Relaxed point defects in RhB (P63/mmc)

Each is one defect in a periodic cell, named by the atoms that it adds and removes. Nearby atoms may have rearranged, and its site needn't be the most stable one. Unless it was free, the lattice is the bulk crystal's, which may come from another functional.

One interstitial H atom (B6HRh6), relaxed in r2SCAN with the lattice free:
13
Lattice="5.1341 -2.9816 0.0057 -5.1484 8.92 0.0005 8.588 -14.8622 4.0871" pbc="T T T"
B -3.402 5.947 0.011
Rh 3.479 -3.94 1.007
Rh 1.737 -1.016 0.974
Rh 0.008 2.023 0.973
H 1.053 0.612 1.574
B 3.475 -5.936 1.981
B 1.752 -2.944 2.015
B 5.058 -3.027 2.154
Rh 8.582 -10.882 3.032
Rh 6.914 -7.898 3.07
Rh 5.171 -4.967 3.052
B 3.445 -5.949 3.971
B 6.895 -11.862 4.07
